Relaxed structures from a DFT study of these cases:
- a regular Si-Si bond with added H near the interface of SiO2 on Si(001) (model 3)
- a regular Si-Si bond near the interface of SiO2 on Si(001) (model 3)

They can include metastable forms and reference structures, such as a clean host or a free molecule. Learned potentials proposed many of the starting structures, and made any amorphous part.

A periodic cell (H7O69Si133, net moment 1 μB), relaxed in r2SCAN:
209
Lattice="10.8886 0 0 0 10.8886 0 0.5359 0.1607 30.0152" pbc="T T T"
O 2.799 8.22 0.142
O 8.305 2.728 0.232
Si 4.388 4.119 0.618
Si 1.646 7.124 0.593
Si 3.928 9.335 0.611
Si 1.278 1.303 0.706
Si 9.127 9.113 0.731
Si 7.238 1.578 0.753
Si 9.417 3.797 0.827
Si 7.431 7.399 0.758
Si 2.802 5.429 1.831
Si 5.559 8.23 1.94
Si 2.825 0.061 1.96
Si 5.662 2.789 2.044
Si 8.302 5.542 1.963
Si 0.072 8.229 1.96
Si 8.282 10.863 2.081
Si 10.913 2.633 2.166
Si 4.206 1.42 3.326
Si 1.463 4.115 3.31
Si 4.191 6.789 3.255
Si 1.424 9.605 3.334
Si 6.955 4.192 3.393
Si 9.689 6.82 3.374
Si 6.817 9.596 3.401
Si 9.598 1.292 3.508
Si 2.809 8.182 4.619
Si 2.829 2.777 4.69
Si 0.135 5.46 4.732
Si 5.526 5.499 4.719
Si 8.253 8.202 4.688
Si 5.504 0.071 4.76
Si 8.262 2.764 4.751
Si 0.111 10.885 4.816
Si 4.115 9.559 6.038
Si 1.459 1.432 6.09
Si 6.881 1.427 6.109
Si 4.172 4.137 6.085
Si 9.645 4.105 6.091
Si 1.484 6.849 6.067
Si 6.892 6.865 6.074
Si 9.596 9.533 6.117
Si 2.785 0.042 7.426
Si 8.263 5.476 7.411
Si 5.486 8.225 7.406
Si 10.985 8.18 7.443
Si 8.243 0.047 7.46
Si 5.526 2.784 7.456
Si 10.993 2.775 7.486
Si 2.821 5.501 7.466
Si 4.131 1.425 8.773
Si 9.623 1.397 8.834
Si 6.909 4.142 8.802
Si 9.622 6.813 8.786
Si 4.177 6.873 8.837
Si 1.436 9.571 8.804
Si 6.803 9.596 8.774
Si 1.454 4.158 8.855
Si 8.154 8.152 10.027
Si 5.45 0.091 10.149
Si 2.82 2.771 10.188
Si 8.267 2.791 10.175
Si 5.55 5.491 10.174
Si 10.993 5.535 10.231
Si 2.818 8.265 10.2
Si 10.966 10.895 10.194
Si 9.449 9.495 11.366
Si 1.489 1.371 11.543
Si 6.783 1.491 11.473
Si 6.915 6.833 11.543
Si 9.646 4.131 11.566
Si 4.182 4.165 11.553
Si 1.464 6.947 11.604
Si 4.147 9.644 11.599
Si 8.088 10.899 12.677
Si 10.717 8.182 12.822
Si 5.569 8.258 12.845
Si 11.046 2.743 12.864
Si 8.274 5.459 12.948
Si 2.869 5.554 12.925
Si 2.859 0.148 13.044
Si 5.556 2.862 12.967
Si 9.594 1.221 13.931
Si 1.573 4.09 14.235
Si 6.911 9.566 14.249
Si 4.265 6.964 14.263
Si 4.277 1.507 14.385
Si 6.976 4.136 14.374
Si 9.642 6.737 14.359
Si 10.468 9.929 14.352
Si 1.701 10.192 14.948
Si 8.412 2.543 15.498
Si 8.382 8.286 15.64
Si 11.096 5.336 15.654
Si 5.786 5.787 15.694
Si 2.839 8.266 15.66
Si 5.58 10.903 15.674
Si 3.106 3.051 15.753
O 1.573 0.503 16.092
Si 10.24 3.37 16.691
Si 7.242 1.107 16.935
Si 4.209 4.711 16.94
Si 1.748 6.613 16.942
H 10.609 10.295 16.887
Si 4.154 9.591 17.029
Si 1.01 1.677 17.084
O 2.378 2.562 17.189
Si 9.333 9.682 17.243
Si 7.055 7.096 17.265
O 2.981 5.669 17.491
O 8.272 10.879 17.566
H 3.321 10.5 17.865
H 9.892 3.622 18.113
O 6.642 1.989 18.164
O 4.987 4.074 18.224
O 0.986 7.314 18.205
Si 5.551 8.463 18.446
O 0.502 1.045 18.493
O 9.641 8.787 18.583
Si 6.289 3.388 18.886
O 7.595 4.358 18.867
Si 8.051 5.902 19.138
O 9.664 6.187 19.062
Si 10.561 7.544 19.109
O 6.156 9.729 19.321
O 4.87 7.452 19.56
Si 11.043 1.093 20.074
O 9.445 1.041 20.437
O 5.893 3.079 20.404
O 0.763 2.47 20.634
O 11.066 7.967 20.589
O 7.716 6.233 20.709
O 0.792 10.623 20.717
O 4.766 0.718 20.775
Si 5.757 10.331 20.775
O 3.321 2.868 21.031
Si 4.619 7.607 21.159
Si 4.788 2.267 21.253
O 1.646 4.877 21.375
O 7.133 10.838 21.43
Si 1.835 3.254 21.547
O 3.084 7.196 21.469
Si 11.012 9.34 21.456
Si 8.701 0.207 21.632
O 4.987 9.138 21.574
O 9.449 9.666 21.743
O 5.549 6.616 22.022
Si 7.048 6.047 22.179
Si 2.374 5.995 22.296
O 7.033 4.495 22.656
O 5.278 2.447 22.788
O 0.886 9.11 22.855
O 8.839 1.004 23.028
O 1.545 2.755 23.055
O 3.519 5.177 23.098
O 7.766 6.92 23.341
O 1.389 6.609 23.416
Si 6.25 3.445 23.621
H 1.969 3.194 23.799
Si 0.723 7.966 23.985
O 10.071 7.654 24.256
Si 8.167 1.183 24.482
O 7.264 2.526 24.477
Si 3.96 5.089 24.64
O 5.366 4.306 24.672
Si 8.617 7.167 24.694
O 7.273 10.759 24.874
O 2.767 4.22 25.321
O 4.102 6.558 25.292
O 1.386 8.472 25.352
O 9.383 1.393 25.525
O 8.71 5.763 25.515
O 8.003 8.33 25.655
O 5.49 8.811 25.684
H 2.802 10.529 25.799
Si 6.937 9.532 25.891
O 0.785 2.697 26.149
Si 4.599 7.642 26.392
Si 2.17 9.373 26.442
Si 10.197 2.214 26.642
Si 2.061 3.568 26.617
O 9.374 3.574 26.99
Si 8.986 5.152 26.99
O 3.319 8.382 27.058
O 3.142 2.601 27.322
O 5.319 4.135 27.415
O 6.953 10.175 27.39
O 5.462 6.815 27.497
O 1.662 4.765 27.618
O 1.138 9.918 27.571
O 5.391 1.431 27.721
O 10.21 6.009 27.653
O 10.412 1.175 27.874
O 7.639 5.325 27.861
Si 4.59 2.804 28.004
Si 6.05 5.427 28.095
Si 6.173 0.215 28.466
Si 0.589 5.53 28.55
Si 11.059 10.744 28.573
O 9.926 9.74 29.169
O 1.369 6.748 29.274
H 7.671 7.325 29.34
O 5.117 10.179 29.282
O 7.225 0.921 29.464
O 4.421 3.102 29.59
O 10.898 4.475 29.618
H 2.317 2.408 29.719
O 5.754 5.361 29.695
O 0.98 0.317 29.892

A periodic cell (H7O69Si133, charge +1), relaxed in r2SCAN:
209
Lattice="10.8886 0 0 0 10.8886 0 0.5359 0.1607 30.0152" pbc="T T T"
O 2.813 8.188 0.148
O 8.321 2.7 0.238
Si 4.396 4.107 0.621
Si 1.658 7.096 0.599
Si 3.933 9.309 0.619
Si 1.286 1.279 0.709
Si 9.137 9.094 0.737
Si 7.248 1.56 0.762
Si 9.436 3.769 0.823
Si 7.45 7.372 0.76
Si 2.818 5.407 1.843
Si 5.576 8.204 1.937
Si 2.832 0.03 1.963
Si 5.673 2.769 2.044
Si 8.323 5.514 1.958
Si 0.089 8.203 1.961
Si 8.297 10.84 2.089
Si 0.044 2.612 2.17
Si 4.227 1.383 3.321
Si 1.488 4.082 3.316
Si 4.219 6.758 3.257
Si 1.454 9.564 3.339
Si 6.982 4.16 3.39
Si 9.713 6.785 3.369
Si 6.839 9.561 3.403
Si 9.628 1.261 3.512
Si 2.85 8.149 4.63
Si 2.855 2.734 4.686
Si 0.16 5.428 4.73
Si 5.556 5.464 4.716
Si 8.276 8.16 4.683
Si 5.53 0.037 4.758
Si 8.29 2.733 4.752
Si 0.142 10.842 4.812
Si 1.501 1.372 6.087
Si 6.912 1.388 6.104
Si 4.207 4.091 6.07
Si 9.678 4.071 6.094
Si 1.516 6.811 6.06
Si 6.927 6.818 6.078
Si 4.171 9.514 6.057
Si 9.625 9.488 6.103
Si 8.294 5.436 7.425
Si 2.857 5.453 7.441
Si 11.013 8.139 7.43
Si 5.553 8.181 7.431
Si 2.836 10.88 7.438
Si 8.28 10.89 7.443
Si 0.137 2.713 7.462
Si 5.558 2.743 7.45
Si 9.648 1.349 8.818
Si 4.194 1.371 8.783
Si 1.503 4.079 8.805
Si 6.939 4.087 8.808
Si 4.212 6.816 8.817
Si 9.664 6.778 8.79
Si 1.463 9.52 8.793
Si 6.902 9.546 8.805
Si 8.28 8.147 10.111
Si 2.866 2.724 10.171
Si 8.283 2.712 10.18
Si 5.584 5.447 10.166
Si 11.022 5.42 10.157
Si 2.825 8.179 10.167
Si 5.537 10.928 10.156
Si 11.013 10.874 10.175
Si 1.508 1.352 11.523
Si 4.239 4.085 11.54
Si 9.676 4.06 11.529
Si 1.494 6.77 11.523
Si 6.952 6.807 11.519
Si 9.616 9.491 11.484
Si 4.165 9.589 11.514
Si 6.87 1.392 11.55
Si 10.943 8.09 12.831
Si 5.55 8.211 12.789
Si 8.214 10.834 12.81
Si 11.062 2.708 12.876
Si 2.9 5.445 12.899
Si 8.301 5.41 12.882
Si 5.556 2.77 12.993
Si 2.841 10.931 12.96
Si 9.573 1.325 14.081
Si 1.427 9.421 14.142
Si 4.274 6.891 14.204
Si 6.838 9.532 14.224
Si 1.571 4.053 14.256
Si 9.664 6.716 14.278
Si 4.197 1.421 14.401
Si 6.963 4.156 14.352
Si 10.958 10.843 15.374
Si 8.107 8.007 15.507
Si 2.821 8.178 15.528
Si 8.381 2.692 15.558
Si 11.104 5.391 15.615
Si 5.779 5.783 15.656
Si 5.573 10.902 15.689
Si 3.067 2.994 15.801
O 1.137 0.998 16.036
H 9.184 9.025 15.985
Si 10.113 3.66 16.824
Si 7.235 1.183 16.933
Si 4.226 4.669 16.909
Si 1.787 6.589 16.903
Si 3.991 9.639 16.902
Si 9.629 10.059 17.147
Si 0.849 2.042 17.254
O 2.361 2.643 17.314
Si 6.923 7.151 17.32
O 3.011 5.644 17.45
O 8.319 10.928 17.484
H 3.076 10.572 17.619
O 6.712 2.025 18.223
H 9.715 4.025 18.195
O 5.022 4.078 18.196
O 1.066 7.269 18.2
O 9.958 9.014 18.321
Si 5.365 8.565 18.407
O 11.164 1.118 18.485
Si 6.309 3.431 18.919
O 7.574 4.46 18.927
O 9.574 6.447 18.976
Si 10.632 7.678 19.013
Si 8.002 6.018 19.177
O 5.979 9.848 19.242
O 4.781 7.524 19.537
Si 10.942 1.211 20.107
O 5.866 3.123 20.42
O 9.359 1.169 20.491
O 0.729 2.597 20.543
O 11.064 8.119 20.497
Si 5.665 10.408 20.742
O 0.73 10.76 20.733
O 4.676 0.792 20.785
O 7.733 6.32 20.754
O 3.28 2.97 21.017
Si 4.57 7.664 21.15
Si 4.732 2.341 21.263
O 1.596 4.969 21.357
Si 10.966 9.443 21.434
O 7.066 10.889 21.355
Si 1.787 3.35 21.515
O 3.04 7.267 21.478
O 4.945 9.195 21.549
Si 8.617 0.264 21.638
O 9.386 9.728 21.669
O 5.516 6.661 21.977
Si 7.01 6.1 22.204
Si 2.327 6.067 22.303
O 6.992 4.54 22.654
O 5.22 2.508 22.796
O 0.822 9.182 22.828
O 1.45 2.81 22.995
O 8.747 1.001 23.056
O 3.463 5.235 23.099
O 1.328 6.684 23.403
O 7.7 6.964 23.38
Si 6.207 3.494 23.63
H 1.873 3.199 23.768
Si 0.67 8.045 23.973
O 10.015 7.741 24.234
Si 8.092 1.204 24.518
O 7.208 2.561 24.484
Si 3.901 5.115 24.644
O 5.328 4.369 24.667
Si 8.588 7.211 24.715
O 7.193 10.785 24.901
O 2.727 4.197 25.291
O 4.021 6.573 25.316
O 1.355 8.553 25.323
O 9.321 1.412 25.542
O 8.734 5.803 25.516
O 7.969 8.359 25.682
O 5.446 8.81 25.701
H 2.802 10.57 25.822
Si 6.886 9.545 25.915
O 0.755 2.676 26.146
Si 4.544 7.651 26.413
Si 2.144 9.417 26.443
Si 2.031 3.556 26.603
Si 10.16 2.223 26.654
O 9.36 3.599 26.989
Si 8.973 5.178 26.994
O 3.266 8.403 27.067
O 3.12 2.607 27.32
O 5.295 4.136 27.412
O 6.926 10.175 27.412
O 5.404 6.816 27.512
O 1.631 4.771 27.58
O 1.103 9.953 27.562
O 5.371 1.432 27.734
O 10.186 6.022 27.693
O 7.606 5.351 27.829
O 10.365 1.188 27.89
Si 4.567 2.806 28.006
Si 6.021 5.431 28.091
Si 6.151 0.219 28.485
Si 0.582 5.519 28.552
Si 11.026 10.757 28.58
O 9.912 9.733 29.176
O 1.381 6.718 29.284
H 7.695 7.297 29.342
O 5.099 10.177 29.295
O 7.213 0.915 29.477
O 4.407 3.102 29.594
O 10.916 4.438 29.611
H 2.336 2.374 29.72
O 5.756 5.351 29.697
O 0.952 0.317 29.9

A periodic cell (H7O69Si133, net moment 1 μB), relaxed in r2SCAN:
209
Lattice="10.8886 0 0 0 10.8886 0 0.5359 0.1607 30.0152" pbc="T T T"
O 2.821 8.209 0.14
O 8.325 2.723 0.232
Si 4.409 4.122 0.616
Si 1.667 7.117 0.595
Si 3.94 9.33 0.617
Si 1.296 1.298 0.7
Si 9.152 9.114 0.738
Si 7.256 1.578 0.757
Si 9.44 3.791 0.823
Si 7.462 7.394 0.759
Si 2.83 5.427 1.835
Si 5.587 8.227 1.932
Si 2.841 0.052 1.96
Si 5.685 2.789 2.042
Si 8.333 5.536 1.96
Si 0.103 8.225 1.961
Si 8.309 10.863 2.084
Si 0.053 2.632 2.161
Si 4.238 1.405 3.318
Si 1.499 4.103 3.308
Si 4.232 6.78 3.252
Si 1.467 9.588 3.34
Si 6.992 4.182 3.39
Si 9.726 6.809 3.369
Si 6.851 9.584 3.399
Si 9.639 1.287 3.508
Si 2.866 8.174 4.628
Si 2.868 2.76 4.682
Si 0.176 5.453 4.726
Si 5.569 5.49 4.715
Si 8.291 8.188 4.683
Si 5.546 0.062 4.755
Si 8.304 2.76 4.752
Si 0.155 10.872 4.807
Si 1.515 1.401 6.084
Si 6.927 1.414 6.103
Si 4.22 4.116 6.069
Si 9.694 4.101 6.091
Si 1.533 6.836 6.057
Si 6.942 6.845 6.076
Si 4.19 9.539 6.054
Si 9.641 9.521 6.101
Si 5.574 2.769 7.447
Si 2.874 5.48 7.442
Si 8.313 5.468 7.425
Si 0.145 8.173 7.423
Si 5.575 8.21 7.433
Si 2.853 10.908 7.429
Si 8.298 10.922 7.447
Si 0.153 2.746 7.46
Si 4.212 1.393 8.778
Si 9.667 1.388 8.82
Si 1.516 4.112 8.809
Si 6.957 4.114 8.803
Si 4.232 6.843 8.815
Si 9.682 6.822 8.784
Si 1.489 9.549 8.789
Si 6.925 9.575 8.809
Si 8.311 8.187 10.122
Si 5.557 0.065 10.157
Si 2.884 2.748 10.162
Si 8.302 2.753 10.186
Si 5.611 5.478 10.162
Si 11.037 5.471 10.154
Si 2.852 8.209 10.168
Si 11.038 10.907 10.163
Si 1.53 1.376 11.516
Si 6.902 1.411 11.549
Si 4.258 4.111 11.522
Si 9.682 4.126 11.527
Si 1.51 6.817 11.529
Si 6.978 6.838 11.518
Si 9.657 9.537 11.491
Si 4.195 9.606 11.523
Si 11.075 2.757 12.832
Si 5.597 8.238 12.804
Si 8.265 10.874 12.826
Si 2.927 5.476 12.88
Si 8.325 5.477 12.917
Si 10.984 8.153 12.855
Si 5.58 2.797 12.97
Si 2.863 10.948 12.957
Si 9.569 1.459 14.022
Si 1.572 4.085 14.209
Si 4.329 6.877 14.201
Si 1.501 9.442 14.181
Si 6.92 9.537 14.229
Si 6.963 4.18 14.344
Si 9.666 6.836 14.307
Si 4.229 1.428 14.364
Si 8.384 2.739 15.545
Si 11.121 5.46 15.547
Si 2.908 8.164 15.53
Si 8.232 8.176 15.639
Si 5.638 10.924 15.635
Si 3.011 2.944 15.738
Si 5.74 5.723 15.682
O 0.486 1.093 15.893
Si 0.466 10.336 16.049
Si 10.055 3.816 16.788
Si 7.291 1.172 16.906
Si 4.163 4.599 16.89
Si 1.788 6.595 16.895
Si 4.12 9.639 16.876
Si 9.342 9.668 16.985
O 2.236 2.417 17.134
Si 0.639 2.094 17.177
H 1.385 9.979 17.161
Si 6.93 7.078 17.266
O 8.376 10.93 17.405
O 2.953 5.577 17.457
H 3.299 10.63 17.623
H 9.641 4.198 18.138
O 6.727 1.977 18.213
O 4.964 3.973 18.164
O 0.997 7.253 18.163
Si 5.436 8.516 18.396
O 9.747 8.88 18.376
O 11.074 1.243 18.485
Si 6.269 3.37 18.896
O 7.51 4.419 18.941
O 9.57 6.328 19.047
Si 10.557 7.62 19.006
Si 7.973 5.973 19.157
O 6.039 9.785 19.275
O 4.772 7.502 19.519
Si 10.866 1.219 20.087
O 5.812 3.073 20.399
O 9.288 1.16 20.498
O 11.044 8.078 20.48
O 0.645 2.571 20.639
O 7.668 6.311 20.729
Si 5.652 10.368 20.745
O 0.662 10.743 20.657
O 4.646 0.743 20.765
O 3.224 2.911 21.023
Si 4.541 7.638 21.125
Si 4.687 2.292 21.245
O 1.564 4.934 21.378
O 3.01 7.234 21.443
Si 10.925 9.424 21.373
O 7.017 10.873 21.425
O 4.905 9.165 21.546
Si 8.583 0.234 21.64
Si 1.745 3.313 21.551
O 9.347 9.696 21.644
O 5.473 6.646 21.987
Si 6.972 6.083 22.179
Si 2.297 6.054 22.289
O 6.954 4.521 22.627
O 5.182 2.478 22.779
O 0.795 9.192 22.776
O 8.763 0.956 23.067
O 1.459 2.807 23.056
O 3.436 5.233 23.097
O 1.31 6.695 23.39
O 7.675 6.936 23.365
Si 6.177 3.469 23.596
H 1.908 3.222 23.8
Si 0.646 8.066 23.926
O 9.99 7.761 24.201
O 7.193 2.546 24.447
Si 8.089 1.199 24.508
O 5.308 4.341 24.649
Si 3.896 5.114 24.631
Si 8.572 7.209 24.684
O 7.187 10.788 24.913
O 2.72 4.212 25.3
O 4.037 6.571 25.302
O 1.327 8.586 25.279
O 9.306 1.435 25.545
O 8.75 5.81 25.498
O 7.945 8.346 25.664
O 5.43 8.827 25.712
H 2.805 10.575 25.803
Si 6.88 9.544 25.915
O 0.752 2.69 26.164
Si 4.529 7.656 26.403
Si 2.126 9.426 26.408
Si 2.032 3.569 26.611
Si 10.15 2.24 26.654
O 9.355 3.618 26.994
Si 8.978 5.2 26.981
O 3.232 8.395 27.036
O 3.128 2.62 27.32
O 5.307 4.15 27.404
O 6.932 10.172 27.416
O 5.384 6.831 27.515
O 1.091 9.971 27.531
O 1.64 4.785 27.59
O 5.384 1.445 27.722
O 10.193 6.04 27.682
O 7.606 5.389 27.808
O 10.353 1.202 27.889
Si 4.58 2.819 27.998
Si 6.023 5.451 28.082
Si 6.16 0.231 28.479
Si 0.585 5.54 28.55
Si 11.031 10.773 28.567
O 9.926 9.748 29.175
O 1.382 6.741 29.281
H 7.712 7.317 29.34
O 5.101 10.199 29.29
O 7.221 0.932 29.47
O 4.427 3.115 29.586
O 10.914 4.463 29.607
H 2.35 2.402 29.721
O 5.77 5.364 29.689
O 0.978 0.337 29.872

A periodic cell (H7O69Si133, charge -1), relaxed in r2SCAN:
209
Lattice="10.8886 0 0 0 10.8886 0 0.5359 0.1607 30.0152" pbc="T T T"
O 2.814 8.234 0.127
O 8.305 2.749 0.228
Si 4.38 4.106 0.606
Si 1.67 7.138 0.593
Si 3.934 9.354 0.603
Si 1.273 1.299 0.666
Si 9.142 9.105 0.725
Si 7.246 1.593 0.752
Si 7.439 7.408 0.75
Si 9.412 3.807 0.852
Si 2.815 5.436 1.818
Si 2.824 0.075 1.937
Si 5.569 8.248 1.921
Si 5.654 2.783 2.03
Si 8.296 5.554 1.96
Si 0.088 8.231 1.953
Si 0.038 2.632 2.147
Si 8.302 10.872 2.058
Si 4.204 6.802 3.23
Si 4.207 1.42 3.31
Si 1.471 4.123 3.286
Si 1.441 9.613 3.315
Si 6.947 4.2 3.369
Si 9.697 6.828 3.357
Si 6.831 9.614 3.375
Si 9.615 1.298 3.491
Si 2.835 8.198 4.6
Si 5.519 0.084 4.737
Si 2.838 2.788 4.661
Si 8.272 2.781 4.719
Si 0.147 5.473 4.705
Si 5.533 5.516 4.692
Si 8.265 8.22 4.658
Si 0.129 10.889 4.788
Si 4.182 4.151 6.045
Si 1.497 6.868 6.03
Si 6.903 6.882 6.036
Si 4.153 9.567 6.025
Si 1.478 1.432 6.053
Si 6.893 1.448 6.078
Si 9.654 4.126 6.059
Si 9.608 9.549 6.081
Si 2.815 0.054 7.393
Si 8.264 0.071 7.418
Si 5.54 2.811 7.418
Si 11.002 2.775 7.425
Si 2.838 5.519 7.414
Si 8.268 5.507 7.373
Si 5.538 8.242 7.396
Si 10.996 8.201 7.401
Si 4.167 1.437 8.735
Si 9.627 6.847 8.743
Si 9.625 1.431 8.792
Si 1.472 4.147 8.764
Si 6.914 4.178 8.763
Si 4.194 6.888 8.783
Si 1.444 9.595 8.755
Si 6.879 9.614 8.765
Si 5.511 0.112 10.102
Si 10.993 0.063 10.136
Si 2.839 2.793 10.12
Si 8.261 2.824 10.135
Si 5.567 5.532 10.138
Si 10.979 5.493 10.101
Si 8.257 8.223 10.074
Si 2.814 8.263 10.124
Si 1.447 6.855 11.436
Si 9.59 9.577 11.439
Si 1.488 1.432 11.484
Si 6.835 1.499 11.46
Si 4.2 4.161 11.483
Si 9.645 4.165 11.512
Si 6.927 6.902 11.496
Si 4.153 9.671 11.481
Si 8.172 0.07 12.709
Si 11.03 2.785 12.833
Si 2.833 5.531 12.799
Si 10.937 8.175 12.77
Si 5.54 8.318 12.776
Si 2.821 0.122 12.922
Si 5.524 2.846 12.923
Si 8.293 5.542 12.879
Si 9.555 1.38 14.015
Si 4.199 6.95 14.095
Si 1.391 9.522 14.096
Si 1.529 4.152 14.195
Si 6.862 9.678 14.168
Si 6.91 4.239 14.266
Si 9.632 6.911 14.272
Si 4.172 1.507 14.36
Si 10.828 10.821 15.364
Si 8.344 2.773 15.454
Si 5.711 5.87 15.505
Si 2.797 8.254 15.458
Si 8.198 8.328 15.513
Si 11.054 5.491 15.551
Si 5.568 0.125 15.658
Si 3.029 3.089 15.743
O 0.992 1.001 16.039
Si 10.041 3.753 16.747
Si 4.233 4.755 16.831
Si 1.766 6.654 16.839
Si 4.049 9.643 16.845
Si 7.263 1.295 16.912
Si 9.333 9.824 16.878
Si 7.04 7.034 17.017
Si 0.77 2.104 17.205
O 2.285 2.704 17.21
O 8.336 0.146 17.416
O 2.992 5.706 17.381
H 3.13 10.537 17.615
H 9.54 4.147 18.077
O 5.041 4.176 18.13
O 1.029 7.298 18.142
O 6.838 2.225 18.197
Si 5.516 8.452 18.195
O 9.898 9.028 18.211
O 11.207 1.266 18.524
Si 6.311 3.581 18.929
Si 10.608 7.765 18.954
O 6.101 9.754 19.088
O 7.477 4.688 19.163
O 9.616 6.496 19.159
O 4.831 7.481 19.362
Si 8.134 6.089 19.712
H 7.296 7.283 19.698
Si 10.942 1.315 20.11
O 5.776 3.135 20.383
O 11.141 8.276 20.403
O 9.358 1.25 20.484
O 4.718 0.695 20.611
O 0.669 2.703 20.623
Si 5.754 10.333 20.561
O 0.745 10.896 20.797
Si 4.766 7.576 20.975
O 3.245 2.8 21.079
Si 4.734 2.213 21.19
O 7.092 10.915 21.232
O 1.752 4.979 21.335
O 8.304 5.842 21.337
O 3.247 7.231 21.43
O 5.136 9.097 21.422
Si 10.987 9.533 21.396
Si 8.617 0.31 21.581
Si 1.805 3.359 21.551
O 9.404 9.786 21.648
O 5.767 6.534 21.71
Si 2.474 6.09 22.255
Si 7.101 5.93 22.404
O 5.252 2.272 22.734
O 0.787 9.203 22.819
O 8.686 1.031 23.024
O 6.831 4.437 22.957
O 1.436 2.915 23.059
O 3.581 5.261 23.108
O 1.442 6.729 23.322
O 7.505 6.908 23.642
Si 6.06 3.257 23.73
H 1.774 3.4 23.819
Si 0.655 8.012 23.901
O 10.003 7.611 24.133
Si 8.102 1.129 24.516
O 7.078 2.372 24.618
Si 3.867 5.04 24.668
O 5.044 3.956 24.78
Si 8.614 7.145 24.788
O 7.335 10.633 24.9
O 2.519 4.371 25.287
O 4.211 6.457 25.35
O 1.272 8.49 25.309
O 9.352 1.416 25.506
O 8.814 5.721 25.55
O 5.553 8.743 25.736
H 2.784 10.485 25.727
O 8.107 8.288 25.837
Si 6.994 9.466 25.969
O 0.759 2.673 26.197
Si 4.621 7.599 26.42
Si 2.135 9.343 26.38
Si 2.02 3.587 26.609
Si 10.162 2.191 26.659
Si 9.025 5.138 27.038
O 3.284 8.334 26.971
O 9.36 3.548 27.063
O 3.213 2.665 27.177
O 5.408 4.16 27.426
O 6.969 10.18 27.431
O 1.152 9.911 27.543
O 5.447 6.835 27.596
O 5.4 1.45 27.707
O 1.688 4.713 27.707
O 10.254 5.995 27.683
O 10.366 1.12 27.862
O 7.678 5.387 27.887
Si 4.618 2.842 27.953
Si 6.092 5.45 28.142
Si 6.17 0.239 28.47
Si 0.62 5.529 28.594
Si 11.058 10.708 28.554
O 9.943 9.689 29.151
O 1.401 6.766 29.27
H 7.687 7.352 29.33
O 5.1 10.211 29.271
O 7.222 0.948 29.463
O 4.381 3.141 29.534
H 2.301 2.379 29.648
O 10.915 4.502 29.673
O 5.806 5.345 29.737
O 0.971 0.3 29.87
